Relaxed structures: Fm-3m Al(111) on P63/mmc MgMoN2(10-14)

6 cells of Al(111) on 1 of MgMoN2(10-14), with [10-1] along [1-210]; the film is strained by +3.3% and −0.4% in the plane and −0.9% along its normal. The learned potential PET-MAD placed the film on the substrate, for up to three pairs of terminations. DFT then relaxed up to 6 Å on each side of the interface, with the rest of the substrate held and the rest of the film rigid, and the same atoms of each slab alone.

The interface (36 Al, 24 Mg, 24 Mo and 48 N atoms), relaxed in r2SCAN+rVV10:
132
Lattice="2.9063 0 0 0 14.55 0 0 0 48" pbc="T T F"
Mg 0.001 7.819 6.663
N 0.001 3.335 6.977
N 1.454 6.41 6.979
Mo 0.002 4.994 7.512
N 0.001 11.534 8.184
Mo 1.455 12.985 8.176
N 1.454 0.379 8.279
Mg 1.455 2.497 8.27
Mg 1.454 9.991 8.449
N 0 8.408 8.821
N 1.453 4.803 8.984
Mo 1.454 6.924 9.207
Mo 0.004 0.181 9.799
N 0.002 2.245 10.046
N 1.456 13.198 10.124
Mg 0.001 4.351 10.397
Mg 0.002 11.64 10.406
N 0 6.565 10.684
N 1.454 10.128 10.674
Mo 0 8.631 10.965
Mo 1.454 1.926 11.57
N 2.905 0.424 11.883
N 1.454 4.021 11.916
Mg 1.453 6.151 12.19
Mg 1.453 13.426 12.19
N 1.453 8.275 12.478
N 0 11.883 12.507
Mo 1.453 10.369 12.796
Mo 0 3.675 13.401
N 1.453 2.161 13.69
N 0 5.769 13.718
Mg 0 0.618 14.007
Mg 0 7.893 14.007
N 0 10.017 14.295
N 1.453 13.624 14.324
Mo 0 12.111 14.613
Mo 1.453 5.416 15.218
N 0 3.902 15.507
N 1.453 7.51 15.535
Mg 1.453 2.359 15.824
Mg 1.453 9.634 15.824
N 0 0.816 16.141
N 1.453 11.758 16.113
Mo 1.453 13.852 16.43
Mo 0 7.158 17.035
N 1.453 5.644 17.324
N 0 9.252 17.353
Mg 0 4.101 17.641
Mg 0 11.376 17.641
N 0 13.5 17.93
N 1.453 2.557 17.958
Mo 0 1.044 18.247
Mo 1.453 8.899 18.852
N 0 7.386 19.141
N 1.453 10.993 19.17
Mg 1.453 5.842 19.458
Mg 1.453 13.117 19.458
N 1.453 0.691 19.747
N 0 4.299 19.775
Mo 1.453 2.785 20.064
Mo 0 10.641 20.67
N 1.453 9.127 20.958
N 0 12.735 20.987
Mg 0 0.309 21.275
Mg 0 7.584 21.275
N 0 2.433 21.564
N 1.453 6.04 21.593
Mo 0 4.527 21.881
Mo 1.453 12.382 22.487
N 0 10.869 22.775
N 1.453 14.476 22.804
Mg 1.453 2.061 23.069
Mg 1.453 9.32 23.089
N 1.453 4.173 23.371
N 0 7.771 23.392
Mo 1.453 6.264 23.683
Mo 0 14.12 24.312
N 0 1.673 24.603
N 1.453 12.623 24.607
Mg 0 3.825 24.882
Mg 0 11.043 24.945
N 0 5.912 25.181
N 1.453 9.518 25.201
Mo 0 7.994 25.483
Mo 1.453 1.356 26.077
N 1.454 3.456 26.411
N 0 14.391 26.491
Mg 1.454 5.555 26.733
Mg 1.454 12.755 26.782
N 1.454 7.616 26.953
N 0 11.267 27.107
Mo 1.454 9.667 27.311
Mo 0 3.069 27.876
N 1.454 1.538 28.189
N 0.001 5.246 28.363
Al 0.001 0.213 28.451
Mg 0.001 7.39 28.49
Al 0.001 11.256 29.024
Al 1.454 4.917 29.555
Al 1.454 9.187 30.121
Al 1.455 13.28 30.121
Al 1.454 2.299 30.15
Al 1.456 5.801 32.131
Al 1.458 0.907 32.33
Al 0.003 8.223 32.286
Al 1.457 10.709 32.327
Al 0.004 3.415 32.35
Al 0.004 13.082 32.384
Al 0.004 1.762 34.589
Al 1.457 4.187 34.589
Al 0.004 6.612 34.589
Al 1.457 9.037 34.589
Al 0.004 11.462 34.589
Al 1.457 13.887 34.589
Al 0.004 0.145 36.865
Al 1.457 2.57 36.865
Al 0.004 4.995 36.865
Al 1.457 7.42 36.865
Al 0.004 9.845 36.865
Al 1.457 12.27 36.865
Al 1.46 0.931 39.136
Al 0.006 3.356 39.136
Al 1.46 5.781 39.136
Al 0.006 8.206 39.136
Al 1.46 10.631 39.136
Al 0.006 13.056 39.136
Al 0.004 1.73 41.436
Al 1.458 4.155 41.436
Al 0.004 6.58 41.436
Al 1.458 9.005 41.436
Al 0.004 11.43 41.436
Al 1.458 13.855 41.436

The slab of P63/mmc MgMoN2(10-14) alone (24 Mg, 24 Mo and 48 N atoms), relaxed in r2SCAN+rVV10:
96
Lattice="2.9063 0 0 0 14.55 0 0 0 35.84" pbc="T T F"
Mg 0.001 7.819 7.051
N 0.001 3.335 7.365
N 1.454 6.41 7.367
Mo 0.002 4.994 7.899
N 0.001 11.534 8.572
Mo 1.455 12.985 8.564
N 1.454 0.379 8.667
Mg 1.455 2.497 8.658
Mg 1.454 9.991 8.837
N 0 8.408 9.209
N 1.453 4.803 9.372
Mo 1.454 6.924 9.595
Mo 0.004 0.181 10.187
N 0.002 2.245 10.434
N 1.456 13.198 10.512
Mg 0.001 4.351 10.784
Mg 0.002 11.64 10.794
N 0 6.565 11.071
N 1.454 10.128 11.062
Mo 0 8.631 11.353
Mo 1.454 1.926 11.958
N 2.905 0.424 12.271
N 1.454 4.021 12.303
Mg 1.453 6.151 12.578
Mg 1.453 13.426 12.578
N 1.453 8.275 12.866
N 0 11.883 12.895
Mo 1.453 10.369 13.183
Mo 0 3.675 13.789
N 1.453 2.161 14.077
N 0 5.769 14.106
Mg 0 0.618 14.395
Mg 0 7.893 14.395
N 0 10.017 14.683
N 1.453 13.624 14.712
Mo 0 12.111 15
Mo 1.453 5.416 15.606
N 0 3.902 15.895
N 1.453 7.51 15.923
Mg 1.453 2.359 16.212
Mg 1.453 9.634 16.212
N 0 0.816 16.529
N 1.453 11.758 16.5
Mo 1.453 13.852 16.817
Mo 0 7.158 17.423
N 1.453 5.644 17.712
N 0 9.252 17.74
Mg 0 4.101 18.029
Mg 0 11.376 18.029
N 1.453 2.557 18.346
N 0 13.5 18.317
Mo 0 1.044 18.634
Mo 1.453 8.899 19.24
N 0 7.386 19.529
N 1.453 10.993 19.557
Mg 1.453 5.842 19.846
Mg 1.453 13.117 19.846
N 1.453 0.691 20.134
N 0 4.299 20.163
Mo 1.453 2.785 20.452
Mo 0 10.641 21.057
N 1.453 9.127 21.346
N 0 12.735 21.375
Mg 0 0.309 21.663
Mg 0 7.584 21.663
N 0 2.433 21.951
N 1.453 6.04 21.98
Mo 0 4.527 22.269
Mo 1.453 12.382 22.874
N 0 10.869 23.163
N 1.453 14.476 23.192
Mg 1.453 2.025 23.489
Mg 1.453 9.335 23.467
N 1.453 4.177 23.742
N 0 7.787 23.785
Mo 1.453 6.271 24.065
Mo 0 14.124 24.716
N 0 1.644 25.03
N 1.453 12.613 25.002
Mg 0 3.783 25.226
Mg 0 11.117 25.311
N 0 5.918 25.55
N 1.453 9.518 25.63
Mo 0 7.982 25.884
Mo 1.453 1.31 26.545
N 1.453 3.457 26.683
N 0 14.362 26.84
Mg 1.453 5.508 27.071
Mg 1.453 12.855 27.229
N 1.453 7.628 27.375
N 2.906 11.236 27.531
Mo 1.454 9.769 27.612
Mo 0 3.243 28.204
N 0 5.073 28.613
N 1.454 2.053 28.67
Mg 0 7.214 28.783

The strained slab of Fm-3m Al(111) alone (36 Al atoms), relaxed in r2SCAN+rVV10:
36
Lattice="2.9063 0 0 0 14.55 0 0 0 25.6" pbc="T T F"
Al 0.018 0.105 7.062
Al 1.471 2.53 7.062
Al 0.018 4.955 7.062
Al 1.471 7.38 7.062
Al 0.018 9.805 7.062
Al 1.471 12.23 7.062
Al 1.47 0.874 9.388
Al 0.017 3.299 9.388
Al 1.47 5.724 9.388
Al 0.017 8.149 9.388
Al 1.47 10.574 9.388
Al 0.017 12.999 9.388
Al 0.017 1.659 11.661
Al 1.47 4.084 11.661
Al 0.017 6.509 11.661
Al 1.47 8.934 11.661
Al 0.017 11.359 11.661
Al 1.47 13.784 11.661
Al 0.017 0.042 13.937
Al 1.47 2.467 13.937
Al 0.017 4.892 13.937
Al 1.47 7.317 13.937
Al 0.017 9.742 13.937
Al 1.47 12.167 13.937
Al 1.472 0.827 16.208
Al 0.019 3.252 16.208
Al 1.472 5.678 16.208
Al 0.019 8.102 16.208
Al 1.472 10.527 16.208
Al 0.019 12.952 16.208
Al 0.017 1.626 18.508
Al 1.47 4.051 18.508
Al 0.017 6.476 18.508
Al 1.47 8.901 18.508
Al 0.017 11.326 18.508
Al 1.47 13.751 18.508

The interface (36 Al, 24 Mg, 24 Mo and 48 N atoms), relaxed in r2SCAN+rVV10:
132
Lattice="2.9063 0 0 0 14.55 0 0 0 48" pbc="T T F"
N 0.001 11.498 6.915
Mo 1.456 12.984 6.919
N 1.454 0.469 7.01
Mg 1.454 9.843 7.221
Mg 1.456 2.639 7.346
N 1.455 4.92 7.534
N 2.905 8.206 7.523
Mo 1.455 6.718 7.995
Mo 0.004 0.203 8.524
N 0.002 2.304 8.779
N 1.457 13.213 8.855
Mg 0.002 4.439 9.073
Mg 0.002 11.63 9.124
N 1.454 10.11 9.4
N 0 6.528 9.485
Mo 0 8.625 9.728
Mo 1.454 1.95 10.313
N 2.906 0.446 10.611
N 1.454 4.024 10.63
Mg 1.454 13.434 10.942
Mg 1.454 6.148 10.96
N 1.453 8.281 11.219
N 0.001 11.878 11.238
Mo 1.453 10.358 11.518
Mo 0 3.675 12.127
N 1.453 2.161 12.415
N 0 5.769 12.444
Mg 0 0.618 12.733
Mg 0 7.893 12.733
N 0 10.017 13.021
N 1.453 13.624 13.05
Mo 0 12.111 13.338
Mo 1.453 5.416 13.944
N 0 3.902 14.233
N 1.453 7.51 14.261
Mg 1.453 2.359 14.55
Mg 1.453 9.634 14.55
N 1.453 11.758 14.838
N 0 0.816 14.867
Mo 1.453 13.852 15.155
Mo 0 7.158 15.761
N 1.453 5.644 16.05
N 0 9.252 16.078
Mg 0 4.101 16.367
Mg 0 11.376 16.367
N 1.453 2.557 16.684
N 0 13.5 16.655
Mo 0 1.044 16.973
Mo 1.453 8.899 17.578
N 0 7.386 17.867
N 1.453 10.993 17.895
Mg 1.453 5.842 18.184
Mg 1.453 13.117 18.184
N 1.453 0.691 18.473
N 0 4.299 18.501
Mo 1.453 2.785 18.79
Mo 0 10.641 19.395
N 1.453 9.127 19.684
N 0 12.735 19.713
Mg 0 0.309 20.001
Mg 0 7.584 20.001
N 0 2.433 20.29
N 1.453 6.04 20.318
Mo 0 4.527 20.607
Mo 1.453 12.382 21.212
N 0 10.869 21.501
N 1.453 14.476 21.53
Mg 1.453 2.05 21.818
Mg 1.453 9.325 21.818
N 1.453 4.174 22.107
N 0 7.782 22.135
Mo 1.453 6.268 22.424
Mo 0 14.123 23.031
N 0 1.66 23.35
N 1.453 12.614 23.315
Mg 0 3.802 23.634
Mg 0 11.073 23.618
N 0 5.924 23.921
N 1.453 9.511 23.946
Mo 0 7.995 24.237
Mo 1.454 1.312 24.848
N 1.454 3.413 25.132
N 0 14.353 25.144
Mg 1.453 5.508 25.526
Mg 1.454 12.818 25.462
N 1.454 7.666 25.747
N 0.001 11.249 25.729
Mo 1.454 9.733 26.024
Mo 0.001 3.085 26.601
N 1.454 1.562 26.972
N 0 5.172 26.963
Mg 0.001 0.006 27.302
Mg 0.001 7.228 27.264
N 0.001 9.347 27.566
N 1.454 13.005 27.621
Mo 0.001 11.443 27.796
Al 1.454 2.374 28.802
Al 2.905 4.776 28.763
Al 1.454 9.475 28.983
Al 1.454 12.879 29.574
Al 1.454 6.971 29.875
Al 0.002 0.546 30.112
Al 1.452 4.45 31.325
Al 1.454 9.185 31.828
Al 0.001 11.65 31.786
Al 2.904 2.18 32.066
Al 0.001 6.744 32.083
Al 1.454 14.098 32.108
Al 1.454 1.259 34.247
Al 0.001 3.684 34.247
Al 1.454 6.109 34.247
Al 0.001 8.534 34.247
Al 1.454 10.959 34.247
Al 0.001 13.384 34.247
Al 0.001 0.451 36.523
Al 1.454 2.876 36.523
Al 0.001 5.301 36.523
Al 1.454 7.726 36.523
Al 0.001 10.151 36.523
Al 1.454 12.576 36.523
Al 0.003 2.09 38.794
Al 1.457 4.515 38.794
Al 0.003 6.94 38.794
Al 1.457 9.365 38.794
Al 0.003 11.79 38.794
Al 1.457 14.215 38.794
Al 1.455 1.292 41.094
Al 0.002 3.716 41.094
Al 1.455 6.141 41.094
Al 0.002 8.566 41.094
Al 1.455 10.991 41.094
Al 0.002 13.416 41.094

The slab of P63/mmc MgMoN2(10-14) alone (24 Mg, 24 Mo and 48 N atoms), relaxed in r2SCAN+rVV10:
96
Lattice="2.9063 0 0 0 14.55 0 0 0 34.56" pbc="T T F"
N 0.001 11.498 6.919
Mo 1.456 12.984 6.922
N 1.454 0.469 7.014
Mg 1.454 9.843 7.224
Mg 1.456 2.639 7.35
N 1.455 4.92 7.537
N 2.905 8.206 7.527
Mo 1.455 6.718 7.999
Mo 0.004 0.203 8.527
N 0.002 2.304 8.782
N 1.457 13.213 8.858
Mg 0.002 4.439 9.077
Mg 0.002 11.63 9.128
N 1.454 10.11 9.403
N 0 6.528 9.489
Mo 0 8.625 9.732
Mo 1.454 1.95 10.317
N 2.906 0.446 10.615
N 1.454 4.024 10.633
Mg 1.454 13.434 10.946
Mg 1.454 6.148 10.963
N 1.453 8.281 11.223
N 0.001 11.878 11.242
Mo 1.453 10.358 11.522
Mo 0 3.675 12.131
N 1.453 2.161 12.419
N 0 5.769 12.448
Mg 0 0.618 12.736
Mg 0 7.893 12.736
N 0 10.017 13.025
N 1.453 13.624 13.053
Mo 0 12.111 13.342
Mo 1.453 5.416 13.948
N 0 3.902 14.236
N 1.453 7.51 14.265
Mg 1.453 2.359 14.553
Mg 1.453 9.634 14.553
N 1.453 11.758 14.842
N 0 0.816 14.871
Mo 1.453 13.852 15.159
Mo 0 7.158 15.765
N 1.453 5.644 16.053
N 0 9.252 16.082
Mg 0 4.101 16.37
Mg 0 11.376 16.37
N 1.453 2.557 16.688
N 0 13.5 16.659
Mo 0 1.044 16.976
Mo 1.453 8.899 17.582
N 0 7.386 17.87
N 1.453 10.993 17.899
Mg 1.453 5.842 18.188
Mg 1.453 13.117 18.188
N 1.453 0.691 18.476
N 0 4.299 18.505
Mo 1.453 2.785 18.793
Mo 0 10.641 19.399
N 1.453 9.127 19.688
N 0 12.735 19.716
Mg 0 0.309 20.005
Mg 0 7.584 20.005
N 0 2.433 20.293
N 1.453 6.04 20.322
Mo 0 4.527 20.61
Mo 1.453 12.382 21.216
N 0 10.869 21.505
N 1.453 14.476 21.533
Mg 1.453 2.05 21.822
Mg 1.453 9.325 21.822
N 1.453 4.174 22.11
N 0 7.782 22.139
Mo 1.453 6.268 22.428
Mo 0 14.131 23.037
N 0 1.659 23.349
N 1.453 12.62 23.318
Mg 0 3.799 23.614
Mg 0 11.063 23.625
N 0 5.922 23.925
N 1.453 9.503 23.942
Mo 0 7.999 24.245
Mo 1.453 1.323 24.856
N 1.453 3.421 25.096
N 0 14.378 25.167
Mg 1.453 5.524 25.51
Mg 1.453 12.873 25.452
N 0 11.292 25.718
N 1.453 7.653 25.776
Mo 1.453 9.754 26.047
Mo 0 3.229 26.562
N 1.453 1.714 27.01
N 0 5.043 27.014
Mg 0 7.325 27.231
Mg 0 0.13 27.353
N 0 9.466 27.545
Mo 0 11.504 27.671
N 1.453 12.98 27.677
